Relaxed point defects in CdZnGe2O6 (R-3)

Each is one defect in a periodic cell, named by the atoms that it adds and removes. Nearby atoms may have rearranged, and its site needn't be the most stable one. Unless it was free, the lattice is the bulk crystal's, which may come from another functional.

O in place of one Zn atom (Cd8Ge16O49Zn7, charge +1, atomic moments summing to 0.9 μB), loosely relaxed in r2SCAN:
80
Lattice="-10.0792 0 0 -5.0396 -8.7289 0 -5.0396 -2.9096 9.631" pbc="T T T"
Zn -10.052 -3.031 0.458
Zn -5.047 -2.907 0.528
Zn -12.598 -7.312 0.602
Zn -7.539 -7.229 0.564
O -13.464 -8.943 1.249
O -8.436 -8.891 1.218
O -5.678 -7.221 1.225
O -13.564 -5.699 1.191
O -5.902 -4.557 1.222
O -3.194 -2.834 1.22
O -11.042 -1.364 1.229
O -10.805 -7.279 1.337
O -8.495 -5.719 1.301
O -10.971 -4.518 1.287
O -8.212 -2.851 1.264
O -6.014 -1.354 1.275
Ge -15.115 -8.75 2.164
Ge -10.088 -8.741 2.209
Ge -12.591 -4.361 2.16
Ge -7.552 -4.382 2.188
Ge -10.087 -5.827 2.35
Ge -5.015 -5.829 2.401
Ge -2.517 -1.452 2.391
Ge -7.551 -1.469 2.453
O -14.541 -7.341 3.347
O -4.007 -4.585 3.33
O -11.568 -8.996 3.433
O -6.537 -8.943 3.356
O -9.514 -7.326 3.387
O -11.662 -5.557 3.367
O -6.563 -5.515 3.382
O -9.046 -4.608 3.385
O -7.016 -2.976 3.41
O -12.09 -2.948 3.374
O -9.143 -1.189 3.393
O -4.08 -1.174 3.379
Cd -7.528 -7.216 4.242
Cd -10.115 -2.937 4.214
Cd -12.575 -7.286 4.332
Cd -5.033 -2.922 4.295
Cd -12.592 -4.381 5.224
Cd -15.14 -8.74 5.275
Cd -9.956 -8.671 5.277
Cd -7.627 -4.273 5.292
O -16.096 -10.51 6.193
O -10.952 -10.397 6.237
O -16.123 -7.032 6.25
O -13.53 -6.061 6.217
O -8.528 -6.074 6.184
O -10.603 -4.361 6.178
O -13.672 -2.717 6.201
O -13.206 -8.643 6.299
O -11.102 -7.1 6.296
O -5.666 -4.274 6.271
O -8.021 -8.682 6.45
O -8.598 -2.588 6.449
Ge -17.666 -10.323 7.163
Ge -12.471 -10.088 7.157
Ge -15.095 -5.769 7.198
Ge -10.098 -5.841 7.213
Ge -7.56 -7.113 7.363
Ge -10.184 -2.999 7.369
Ge -12.631 -7.224 7.479
Ge -5.055 -2.897 7.458
O -11.787 -2.846 8.316
O -9.057 -10.282 8.386
O -11.967 -8.779 8.414
O -9.155 -7.084 8.375
O -14.212 -6.92 8.394
O -11.594 -5.924 8.4
O -6.602 -5.9 8.368
O -14.474 -4.361 8.38
O -9.416 -4.402 8.357
O -6.727 -2.644 8.4
O -14.566 -10.119 8.465
O -16.622 -8.98 8.479
O -15.293 -9.016 8.844
Zn -10.069 -8.701 9.156
Zn -12.657 -4.422 9.211
Zn -7.562 -4.328 9.166

O in place of one Zn atom (Cd8Ge16O49Zn7, charge -1, atomic moments summing to 0.9 μB), loosely relaxed in r2SCAN:
80
Lattice="-10.0792 0 0 -5.0396 -8.7289 0 -5.0396 -2.9096 9.631" pbc="T T T"
Zn -7.706 -7.213 0.408
Zn -10.046 -3.074 0.412
Zn -5.011 -2.903 0.479
Zn -12.531 -7.333 0.676
O -13.453 -8.945 1.225
O -5.723 -7.228 1.219
O -13.532 -5.717 1.222
O -5.876 -4.55 1.216
O -8.202 -2.856 1.237
O -11.023 -1.393 1.236
O -8.403 -8.928 1.266
O -8.492 -5.707 1.331
O -3.174 -2.868 1.269
O -5.98 -1.357 1.281
O -10.731 -7.277 1.371
O -10.926 -4.482 1.409
Ge -15.116 -8.752 2.144
Ge -10.056 -8.754 2.242
Ge -12.575 -4.378 2.224
Ge -7.533 -4.38 2.18
Ge -10.058 -5.832 2.403
Ge -5.01 -5.842 2.374
Ge -7.541 -1.476 2.425
Ge -2.49 -1.482 2.414
O -14.532 -7.35 3.329
O -11.56 -9.004 3.423
O -6.507 -8.972 3.37
O -9.499 -7.343 3.443
O -11.65 -5.587 3.419
O -6.552 -5.528 3.37
O -9.019 -4.606 3.412
O -4.006 -4.604 3.352
O -12.059 -2.958 3.432
O -6.989 -2.979 3.364
O -9.129 -1.191 3.358
O -4.054 -1.184 3.413
Cd -7.507 -7.251 4.227
Cd -10.059 -2.921 4.313
Cd -5.033 -2.913 4.298
Cd -12.58 -7.32 4.363
Cd -15.154 -8.714 5.312
Cd -12.582 -4.369 5.287
Cd -7.551 -4.371 5.283
Cd -9.966 -8.695 5.354
O -8.599 -6.099 6.146
O -16.157 -6.95 6.173
O -13.532 -6.08 6.205
O -10.627 -4.32 6.244
O -5.569 -4.246 6.179
O -13.647 -2.656 6.183
O -8.57 -2.7 6.208
O -16.039 -10.473 6.26
O -11.022 -10.381 6.261
O -13.218 -8.667 6.29
O -11.139 -7.093 6.293
O -7.989 -8.673 6.422
Ge -17.63 -10.305 7.193
Ge -12.636 -10.179 7.217
Ge -10.145 -5.822 7.209
Ge -15.099 -5.742 7.168
Ge -7.587 -7.07 7.334
Ge -5.057 -2.861 7.422
Ge -12.677 -7.275 7.493
Ge -10.041 -2.929 7.466
O -6.649 -5.705 8.223
O -14.439 -4.347 8.317
O -11.746 -2.886 8.303
O -14.088 -10.403 8.392
O -9.069 -10.289 8.37
O -11.959 -8.777 8.406
O -9.199 -7.08 8.352
O -14.293 -6.948 8.371
O -11.643 -5.949 8.394
O -9.409 -4.472 8.382
O -6.656 -2.7 8.367
O -16.696 -9.32 8.653
O -16.713 -8.008 8.71
Zn -10.09 -8.731 9.113
Zn -12.649 -4.417 9.157
Zn -7.569 -4.255 9.177

O in place of one Ge atom (Cd8Ge15O49Zn8, charge +2, atomic moments summing to 1.7 μB), loosely relaxed in r2SCAN:
80
Lattice="-10.0792 0 0 -5.0396 -8.7289 0 -5.0396 -2.9096 9.631" pbc="T T T"
Zn -12.695 -7.319 0.426
Zn -7.484 -7.333 0.438
Zn -5.037 -2.884 0.392
Zn -10.071 -2.814 0.416
O -10.827 -7.393 1.05
O -8.346 -5.675 1.053
O -11.048 -4.394 1.057
O -13.489 -8.952 1.241
O -5.66 -7.202 1.242
O -5.795 -4.528 1.231
O -3.237 -2.77 1.235
O -11.083 -1.302 1.236
O -8.461 -8.868 1.274
O -13.507 -5.703 1.268
O -8.252 -2.901 1.261
O -6.055 -1.407 1.25
Ge -7.462 -4.407 2.048
Ge -10.142 -8.761 2.114
Ge -12.591 -4.273 2.055
Ge -15.119 -8.732 2.188
Ge -4.974 -5.843 2.427
Ge -7.608 -1.494 2.429
Ge -2.521 -1.402 2.425
O -10.102 -5.782 2.937
O -11.595 -8.977 3.346
O -6.607 -5.544 3.324
O -12.027 -2.962 3.324
O -6.54 -8.913 3.382
O -14.516 -7.34 3.381
O -9.611 -7.297 3.439
O -3.887 -4.625 3.388
O -7.112 -3.055 3.391
O -9.177 -1.219 3.377
O -4.115 -1.103 3.405
O -11.409 -5.543 3.457
O -9.209 -4.833 3.453
Cd -5.053 -2.924 4.282
Cd -12.577 -7.31 4.379
Cd -7.544 -7.239 4.356
Cd -10.104 -2.904 4.388
Cd -15.12 -8.718 5.337
Cd -10.081 -8.777 5.37
Cd -12.637 -4.308 5.366
Cd -7.494 -4.348 5.379
O -16.143 -7.021 6.245
O -8.487 -6.07 6.248
O -16.057 -10.456 6.268
O -11.041 -10.484 6.272
O -13.143 -8.675 6.262
O -8.103 -8.647 6.262
O -11.097 -7.059 6.255
O -13.512 -6.089 6.254
O -10.65 -4.295 6.267
O -5.527 -4.301 6.26
O -8.592 -2.695 6.271
O -13.632 -2.629 6.281
Ge -12.621 -10.177 7.223
Ge -17.619 -10.139 7.223
Ge -15.093 -5.83 7.209
Ge -10.076 -5.811 7.19
Ge -12.609 -7.271 7.469
Ge -7.537 -7.267 7.464
Ge -10.071 -2.885 7.48
Ge -5.032 -2.896 7.475
O -14.141 -10.274 8.401
O -9.089 -10.28 8.418
O -16.939 -8.777 8.39
O -11.905 -8.783 8.383
O -14.256 -7.098 8.382
O -9.191 -7.073 8.383
O -11.613 -5.938 8.388
O -6.582 -5.899 8.369
O -14.442 -4.426 8.411
O -9.42 -4.418 8.394
O -11.733 -2.726 8.404
O -6.691 -2.719 8.416
Zn -10.064 -8.693 9.121
Zn -12.586 -4.372 9.133
Zn -7.573 -4.358 9.132
Zn -15.118 -8.708 9.431

O in place of one Ge atom (Cd8Ge15O49Zn8, charge -2), loosely relaxed in r2SCAN:
80
Lattice="-10.0792 0 0 -5.0396 -8.7289 0 -5.0396 -2.9096 9.631" pbc="T T T"
Zn -10.101 -5.799 0.029
Zn -12.622 -7.279 0.527
Zn -7.516 -7.279 0.473
Zn -10.118 -2.883 0.511
Zn -5.019 -2.92 0.504
O -10.817 -7.357 1.129
O -8.385 -5.699 1.07
O -13.481 -8.939 1.247
O -8.435 -8.879 1.203
O -5.66 -7.21 1.208
O -13.571 -5.693 1.228
O -5.893 -4.548 1.166
O -11.054 -4.402 1.16
O -8.264 -2.875 1.238
O -3.199 -2.778 1.213
O -6.041 -1.401 1.245
O -11.066 -1.276 1.208
Ge -10.117 -8.671 2.091
Ge -7.573 -4.469 2.054
Ge -15.119 -8.715 2.168
Ge -12.545 -4.343 2.163
Ge -5.009 -5.785 2.383
Ge -7.576 -1.499 2.408
Ge -2.537 -1.407 2.383
O -6.533 -8.914 3.345
O -6.596 -5.573 3.309
O -4.132 -4.432 3.259
O -12.051 -2.867 3.349
O -4.117 -1.099 3.34
O -11.576 -8.98 3.36
O -14.553 -7.315 3.36
O -9.942 -5.879 3.413
O -7.093 -3.037 3.356
O -9.167 -1.22 3.366
O -9.39 -7.364 3.453
O -11.951 -5.396 3.539
O -8.943 -4.771 3.504
Cd -12.553 -7.267 4.29
Cd -10.105 -3.006 4.287
Cd -5.095 -2.828 4.284
Cd -7.433 -7.249 4.395
Cd -15.08 -8.76 5.296
Cd -10.06 -8.718 5.31
Cd -7.497 -4.369 5.33
Cd -12.659 -4.323 5.302
O -16.061 -10.456 6.23
O -11.019 -10.472 6.231
O -13.12 -8.674 6.211
O -10.62 -4.305 6.243
O -8.578 -2.686 6.216
O -8.106 -8.672 6.279
O -16.119 -7.073 6.263
O -11.086 -7.047 6.257
O -13.528 -6.094 6.265
O -8.473 -6.092 6.276
O -5.546 -4.328 6.257
O -13.628 -2.647 6.253
Ge -17.611 -10.17 7.238
Ge -12.613 -10.178 7.202
Ge -15.09 -5.845 7.24
Ge -10.071 -5.811 7.205
Ge -10.07 -2.887 7.441
Ge -5.026 -2.91 7.447
Ge -12.603 -7.279 7.453
Ge -7.532 -7.287 7.49
O -14.141 -10.282 8.348
O -11.872 -8.798 8.311
O -6.587 -5.897 8.345
O -11.737 -2.774 8.333
O -9.097 -10.302 8.396
O -16.94 -8.798 8.402
O -14.244 -7.117 8.382
O -9.194 -7.087 8.395
O -11.616 -5.935 8.378
O -14.432 -4.418 8.394
O -9.408 -4.415 8.373
O -6.684 -2.74 8.362
Zn -10.07 -8.717 9.145
Zn -7.575 -4.365 9.147
Zn -12.582 -4.378 9.152

O in place of one Ge atom (Cd8Ge15O49Zn8, charge -4), loosely relaxed in r2SCAN:
80
Lattice="-10.0792 0 0 -5.0396 -8.7289 0 -5.0396 -2.9096 9.631" pbc="T T T"
Zn -10.068 -5.854 0.095
Zn -7.485 -7.381 0.479
Zn -12.628 -7.312 0.505
Zn -5.003 -2.89 0.546
Zn -10.105 -2.89 0.551
O -8.265 -5.732 0.926
O -11.128 -4.412 0.98
O -10.841 -7.396 1.126
O -8.214 -2.845 1.1
O -13.514 -8.947 1.235
O -5.638 -7.228 1.21
O -5.842 -4.553 1.161
O -3.179 -2.805 1.22
O -6.049 -1.385 1.227
O -11.083 -1.279 1.215
O -8.455 -8.893 1.258
O -13.545 -5.728 1.257
Ge -7.569 -4.47 1.997
Ge -15.126 -8.73 2.189
Ge -10.155 -8.677 2.192
Ge -12.479 -4.37 2.164
Ge -4.992 -5.813 2.394
Ge -7.614 -1.541 2.371
Ge -2.554 -1.419 2.413
O -9.212 -4.434 2.863
O -6.614 -5.596 3.259
O -4.083 -4.504 3.303
O -7.048 -3.056 3.276
O -12.019 -2.862 3.345
O -9.225 -1.276 3.329
O -4.144 -1.268 3.322
O -11.683 -9.107 3.383
O -6.581 -8.848 3.352
O -14.494 -7.335 3.363
O -9.748 -7.534 3.537
O -11.746 -5.331 3.507
Cd -12.351 -7.21 4.136
Cd -7.802 -7.134 4.229
O -9.077 -5.026 4.216
Cd -5.117 -2.903 4.279
Cd -10.114 -3.028 4.39
Cd -15.133 -8.684 5.244
Cd -10.096 -8.783 5.319
Cd -12.648 -4.358 5.257
Cd -7.427 -4.353 5.39
O -11.041 -10.522 6.236
O -13.155 -8.703 6.192
O -16.162 -7.034 6.222
O -13.541 -6.104 6.237
O -16.04 -10.434 6.261
O -8.126 -8.679 6.266
O -11.099 -7.046 6.254
O -5.504 -4.33 6.254
O -13.61 -2.667 6.267
O -8.595 -2.714 6.279
O -8.492 -6.083 6.358
O -10.711 -4.297 6.38
Ge -17.615 -10.159 7.227
Ge -12.635 -10.181 7.208
Ge -15.094 -5.872 7.233
Ge -10.093 -5.825 7.246
Ge -12.614 -7.298 7.404
Ge -7.545 -7.289 7.471
Ge -10.088 -2.892 7.501
Ge -5.017 -2.919 7.461
O -11.843 -8.805 8.247
O -14.248 -7.146 8.344
O -6.587 -5.888 8.318
O -14.144 -10.291 8.389
O -9.121 -10.293 8.389
O -16.953 -8.799 8.376
O -9.197 -7.104 8.427
O -11.632 -5.977 8.388
O -14.435 -4.43 8.394
O -9.415 -4.423 8.437
O -11.765 -2.752 8.371
O -6.689 -2.757 8.382
Zn -12.571 -4.405 9.142
Zn -10.088 -8.705 9.163
Zn -7.569 -4.407 9.184

O in place of one Ge atom (Cd8Ge15O49Zn8, charge -6), loosely relaxed in r2SCAN:
80
Lattice="-10.0792 0 0 -5.0396 -8.7289 0 -5.0396 -2.9096 9.631" pbc="T T T"
Zn -10.148 -2.721 0.579
Zn -12.714 -7.508 0.653
Zn -7.341 -7.337 0.661
O -6.381 -4.401 0.734
Zn -5.05 -3.026 0.784
O -3.107 -2.757 0.964
O -13.361 -5.816 1.104
O -8.3 -0.46 1.103
O -10.795 -7.259 1.225
O -5.616 -6.861 1.217
O -8.616 -5.825 1.23
O -10.918 -4.517 1.185
O -5.952 -1.386 1.209
O -1.142 -1.282 1.152
O -8.465 -8.803 1.305
O -8.409 -2.906 1.349
Ge -12.658 -4.329 1.911
Ge -7.579 -4.422 2.047
Ge -10.137 -8.789 2.166
O -4.422 -4.204 2.319
Ge -10.138 -5.857 2.385
Ge -2.472 -1.377 2.381
Ge -7.709 -1.488 2.482
Ge -4.907 -5.997 2.708
O -14.378 -7.571 3.271
O -6.683 -5.603 3.273
O -11.727 -5.527 3.28
O -6.907 -3.056 3.263
O -12.215 -3.044 3.251
O -4.192 -1.289 3.303
O -11.618 -8.968 3.351
O -9.626 -7.357 3.399
O -9.081 -4.672 3.363
O -6.778 -9.132 3.68
O -8.958 -1.462 3.73
Cd -4.917 -3.171 4.241
Cd -10.252 -3.003 4.197
Cd -7.61 -7.298 4.27
Cd -12.615 -7.236 4.405
O -14.371 -5.315 4.368
Cd -15.097 -8.774 5.012
Cd -10.099 -8.871 5.229
Cd -7.525 -4.335 5.16
Cd -12.589 -4.453 5.3
O -16.052 -10.508 6.205
O -16.092 -7.135 6.228
O -11.056 -7.137 6.243
O -8.452 -6.119 6.203
O -10.594 -4.376 6.161
O -11.026 -10.531 6.261
O -13.185 -8.707 6.289
O -8.159 -8.748 6.262
O -13.63 -2.758 6.268
O -8.53 -2.761 6.28
O -13.459 -6.121 6.448
O -5.706 -4.357 6.413
Ge -17.621 -10.244 7.219
Ge -12.61 -10.212 7.226
Ge -15.103 -5.895 7.244
Ge -10.042 -5.868 7.205
Ge -7.529 -7.347 7.393
Ge -10.055 -2.947 7.381
Ge -12.574 -7.331 7.527
Ge -5.046 -2.952 7.5
O -14.173 -10.344 8.349
O -11.885 -8.856 8.341
O -16.907 -8.84 8.304
O -9.176 -7.167 8.317
O -11.601 -5.888 8.277
O -9.356 -4.444 8.285
O -11.694 -2.815 8.314
O -9.083 -10.346 8.385
O -6.577 -6.036 8.35
O -14.452 -4.485 8.424
O -6.689 -2.719 8.443
O -14.231 -7.18 8.453
Zn -7.516 -4.414 9.133
Zn -15.111 -8.796 9.167
Zn -12.544 -4.428 9.231
Zn -10.061 -8.672 9.347

O in place of one Ge atom (Cd8Ge15O49Zn8, charge +1, atomic moments summing to 0.9 μB), loosely relaxed in r2SCAN:
80
Lattice="-10.0792 0 0 -5.0396 -8.7289 0 -5.0396 -2.9096 9.631" pbc="T T T"
Zn -12.67 -7.302 0.426
Zn -5.034 -2.877 0.384
Zn -7.497 -7.301 0.48
Zn -10.096 -2.864 0.475
O -10.813 -7.404 1.058
O -8.356 -5.68 1.107
O -11.04 -4.427 1.112
O -13.474 -8.948 1.239
O -5.64 -7.2 1.246
O -5.781 -4.519 1.228
O -8.241 -2.889 1.24
O -3.242 -2.753 1.231
O -11.077 -1.294 1.238
O -8.449 -8.862 1.28
O -13.508 -5.705 1.252
O -6.035 -1.401 1.254
Ge -7.458 -4.425 2.023
Ge -12.572 -4.261 2.02
Ge -10.131 -8.751 2.131
Ge -15.109 -8.729 2.181
Ge -4.954 -5.833 2.42
Ge -7.595 -1.505 2.416
Ge -2.521 -1.4 2.422
O -10.119 -5.767 2.984
O -6.582 -5.54 3.327
O -12.025 -2.95 3.326
O -11.599 -8.992 3.352
O -6.534 -8.908 3.379
O -14.503 -7.339 3.377
O -3.864 -4.616 3.375
O -7.117 -3.074 3.379
O -9.171 -1.227 3.363
O -4.116 -1.112 3.408
O -9.608 -7.328 3.47
O -11.4 -5.553 3.523
O -9.226 -4.846 3.503
Cd -7.554 -7.226 4.338
Cd -5.055 -2.935 4.259
Cd -12.566 -7.316 4.378
Cd -10.107 -2.91 4.383
Cd -15.124 -8.718 5.331
Cd -10.082 -8.779 5.371
Cd -12.646 -4.313 5.36
Cd -7.495 -4.345 5.38
O -13.149 -8.676 6.25
O -8.103 -8.643 6.25
O -16.146 -7.024 6.233
O -8.498 -6.069 6.239
O -5.52 -4.304 6.237
O -16.062 -10.454 6.261
O -11.05 -10.492 6.25
O -11.102 -7.056 6.251
O -13.521 -6.093 6.254
O -10.66 -4.289 6.271
O -8.6 -2.692 6.261
O -13.636 -2.622 6.262
Ge -12.623 -10.175 7.228
Ge -17.626 -10.136 7.218
Ge -15.105 -5.83 7.218
Ge -10.083 -5.808 7.186
Ge -12.612 -7.277 7.47
Ge -7.539 -7.261 7.462
Ge -10.075 -2.877 7.484
Ge -5.038 -2.897 7.459
O -6.597 -5.886 8.339
O -14.146 -10.268 8.39
O -9.099 -10.281 8.405
O -16.951 -8.779 8.385
O -11.898 -8.784 8.355
O -14.261 -7.101 8.381
O -9.199 -7.074 8.377
O -11.62 -5.932 8.383
O -14.45 -4.42 8.398
O -9.42 -4.416 8.389
O -11.744 -2.73 8.391
O -6.688 -2.722 8.403
Zn -10.077 -8.701 9.118
Zn -12.606 -4.371 9.128
Zn -7.567 -4.355 9.129
Zn -15.103 -8.697 9.504

O in place of one Ge atom (Cd8Ge15O49Zn8, charge -1, atomic moments summing to 0.9 μB), loosely relaxed in r2SCAN:
80
Lattice="-10.0792 0 0 -5.0396 -8.7289 0 -5.0396 -2.9096 9.631" pbc="T T T"
Zn -12.629 -7.285 0.522
Zn -7.499 -7.294 0.47
Zn -10.117 -2.878 0.507
Zn -5.007 -2.914 0.458
O -8.341 -5.678 1.034
O -10.819 -7.366 1.128
O -8.45 -8.871 1.226
O -5.648 -7.204 1.223
O -5.845 -4.532 1.211
O -11.034 -4.411 1.171
O -11.078 -1.277 1.225
O -13.483 -8.947 1.255
O -13.546 -5.692 1.262
O -8.262 -2.883 1.251
O -3.215 -2.771 1.25
O -6.049 -1.429 1.26
Ge -7.535 -4.458 2.042
Ge -10.151 -8.714 2.064
Ge -15.119 -8.718 2.178
Ge -12.531 -4.321 2.15
Ge -4.993 -5.801 2.407
Ge -7.597 -1.508 2.423
Ge -2.54 -1.394 2.406
O -9.893 -5.884 2.941
O -6.601 -5.568 3.322
O -4.051 -4.496 3.334
O -11.583 -8.982 3.361
O -6.543 -8.892 3.355
O -14.537 -7.323 3.373
O -9.501 -7.197 3.441
O -7.116 -3.058 3.384
O -12.061 -2.87 3.372
O -9.182 -1.229 3.377
O -4.123 -1.031 3.38
O -9.042 -4.846 3.453
O -11.859 -5.401 3.554
Cd -12.556 -7.282 4.314
Cd -10.103 -3.005 4.313
Cd -5.078 -2.833 4.264
Cd -7.489 -7.247 4.396
Cd -15.093 -8.753 5.311
Cd -7.484 -4.362 5.348
Cd -12.66 -4.312 5.347
Cd -10.084 -8.746 5.354
O -16.064 -10.458 6.237
O -11.036 -10.498 6.227
O -13.123 -8.679 6.217
O -11.084 -7.044 6.249
O -10.625 -4.306 6.246
O -8.587 -2.696 6.228
O -8.111 -8.66 6.272
O -16.125 -7.061 6.26
O -13.519 -6.096 6.264
O -8.472 -6.079 6.268
O -5.531 -4.329 6.259
O -13.638 -2.63 6.251
Ge -17.616 -10.165 7.237
Ge -12.616 -10.183 7.206
Ge -15.088 -5.847 7.24
Ge -10.069 -5.81 7.203
Ge -12.604 -7.285 7.458
Ge -7.527 -7.28 7.488
Ge -10.077 -2.887 7.452
Ge -5.028 -2.911 7.453
O -11.858 -8.798 8.305
O -11.742 -2.775 8.339
O -14.142 -10.281 8.356
O -9.098 -10.298 8.4
O -16.942 -8.794 8.397
O -14.247 -7.121 8.381
O -9.192 -7.084 8.393
O -11.612 -5.942 8.381
O -6.586 -5.898 8.355
O -14.435 -4.421 8.401
O -9.41 -4.418 8.383
O -6.685 -2.737 8.377
Zn -12.588 -4.38 9.147
Zn -7.569 -4.365 9.149
Zn -10.063 -8.716 9.151
Zn -15.128 -8.721 9.606

O in place of one Ge atom (Cd8Ge15O49Zn8, charge -3, atomic moments summing to 0.9 μB), loosely relaxed in r2SCAN:
80
Lattice="-10.0792 0 0 -5.0396 -8.7289 0 -5.0396 -2.9096 9.631" pbc="T T T"
Zn -10.09 -5.847 0.054
Zn -12.617 -7.302 0.53
Zn -7.513 -7.338 0.473
Zn -10.12 -2.88 0.507
Zn -4.997 -2.877 0.532
O -8.326 -5.709 1.012
O -11.091 -4.415 1.036
O -10.822 -7.397 1.121
O -8.228 -2.854 1.135
O -13.509 -8.941 1.238
O -5.663 -7.217 1.221
O -5.837 -4.549 1.158
O -3.173 -2.808 1.202
O -6.054 -1.392 1.243
O -11.076 -1.278 1.204
O -8.447 -8.88 1.255
O -13.56 -5.721 1.252
Ge -7.524 -4.439 1.971
Ge -15.128 -8.728 2.183
Ge -10.135 -8.66 2.198
Ge -12.494 -4.376 2.162
Ge -5.003 -5.818 2.407
Ge -7.607 -1.522 2.382
Ge -2.551 -1.425 2.389
O -9.236 -4.391 2.943
O -6.648 -5.577 3.276
O -4.116 -4.494 3.297
O -7.089 -3.068 3.304
O -12.037 -2.874 3.329
O -9.212 -1.268 3.331
O -4.135 -1.255 3.31
O -11.66 -9.091 3.386
O -6.556 -8.896 3.356
O -14.512 -7.335 3.37
O -11.791 -5.356 3.507
O -9.687 -7.514 3.553
O -9.195 -5.109 4.094
Cd -12.382 -7.23 4.165
Cd -7.702 -7.233 4.241
Cd -5.118 -2.88 4.284
Cd -10.185 -2.916 4.434
Cd -10.089 -8.773 5.323
Cd -15.097 -8.665 5.263
Cd -12.673 -4.371 5.258
Cd -7.437 -4.392 5.349
O -11.026 -10.517 6.235
O -13.133 -8.716 6.2
O -16.163 -7.029 6.215
O -13.541 -6.123 6.237
O -8.576 -2.743 6.249
O -16.023 -10.417 6.274
O -8.114 -8.681 6.266
O -11.101 -7.051 6.267
O -8.492 -6.075 6.317
O -10.692 -4.291 6.34
O -5.509 -4.335 6.254
O -13.597 -2.671 6.269
Ge -17.611 -10.161 7.237
Ge -12.619 -10.2 7.202
Ge -15.09 -5.874 7.23
Ge -10.091 -5.82 7.233
Ge -12.617 -7.306 7.419
Ge -7.543 -7.289 7.461
Ge -10.077 -2.899 7.496
Ge -5.008 -2.925 7.456
O -11.863 -8.815 8.287
O -6.585 -5.898 8.322
O -14.125 -10.308 8.377
O -9.111 -10.302 8.392
O -16.949 -8.794 8.384
O -14.255 -7.155 8.353
O -9.197 -7.102 8.401
O -11.63 -5.971 8.384
O -14.428 -4.439 8.394
O -9.415 -4.43 8.427
O -11.747 -2.754 8.365
O -6.676 -2.759 8.372
Zn -10.072 -8.713 9.154
Zn -12.565 -4.394 9.151
Zn -7.564 -4.39 9.161

O in place of one Ge atom (Cd8Ge15O49Zn8, charge -5, atomic moments summing to 0.9 μB), loosely relaxed in r2SCAN:
80
Lattice="-10.0792 0 0 -5.0396 -8.7289 0 -5.0396 -2.9096 9.631" pbc="T T T"
Zn -12.715 -7.482 0.645
Zn -7.393 -7.351 0.605
Zn -10.125 -2.751 0.574
O -6.268 -4.447 0.811
Zn -5.036 -3.026 0.809
O -3.133 -2.835 0.997
O -5.631 -6.953 1.135
O -1.166 -1.34 1.127
O -8.297 -0.44 1.11
O -10.795 -7.261 1.229
O -13.429 -5.823 1.213
O -8.594 -5.815 1.213
O -10.917 -4.54 1.181
O -5.956 -1.4 1.222
O -8.466 -8.838 1.287
O -8.364 -2.918 1.311
Ge -12.621 -4.342 1.976
Ge -7.557 -4.425 2.056
Ge -10.124 -8.797 2.162
Ge -10.113 -5.864 2.374
Ge -2.458 -1.381 2.399
O -4.398 -4.2 2.495
Ge -7.693 -1.491 2.467
Ge -4.933 -6.049 2.559
O -6.637 -5.623 3.25
O -11.694 -5.521 3.298
O -9.052 -4.676 3.349
O -6.918 -3.065 3.275
O -12.178 -3.039 3.275
O -4.169 -1.282 3.306
O -11.596 -8.983 3.355
O -14.425 -7.502 3.351
O -9.602 -7.359 3.385
O -6.747 -9.117 3.658
O -8.956 -1.432 3.698
Cd -10.205 -2.995 4.201
Cd -7.586 -7.3 4.271
O -14.288 -5.172 4.287
Cd -4.987 -3.043 4.344
Cd -12.579 -7.257 4.353
Cd -15.105 -8.793 5.039
Cd -10.087 -8.822 5.241
Cd -7.56 -4.365 5.178
Cd -12.533 -4.412 5.358
O -16.054 -10.513 6.217
O -16.117 -7.13 6.221
O -11.084 -7.108 6.226
O -8.476 -6.136 6.211
O -10.56 -4.373 6.175
O -11.015 -10.506 6.266
O -8.155 -8.755 6.268
O -13.187 -8.707 6.259
O -13.637 -2.755 6.279
O -8.533 -2.755 6.28
O -13.528 -6.122 6.352
O -5.705 -4.35 6.378
Ge -17.618 -10.243 7.229
Ge -12.614 -10.204 7.215
Ge -15.137 -5.888 7.241
Ge -10.055 -5.871 7.225
Ge -7.546 -7.349 7.399
Ge -10.05 -2.946 7.399
Ge -12.607 -7.318 7.467
Ge -5.055 -2.952 7.51
O -16.93 -8.838 8.335
O -11.918 -8.828 8.324
O -9.199 -7.184 8.32
O -6.601 -6.03 8.347
O -11.649 -5.895 8.263
O -9.367 -4.453 8.311
O -11.694 -2.819 8.32
O -14.171 -10.334 8.355
O -9.082 -10.347 8.393
O -14.246 -7.162 8.415
O -14.464 -4.488 8.409
O -6.701 -2.723 8.425
Zn -15.114 -8.78 9.154
Zn -12.556 -4.416 9.232
Zn -7.535 -4.428 9.16
Zn -10.106 -8.713 9.266
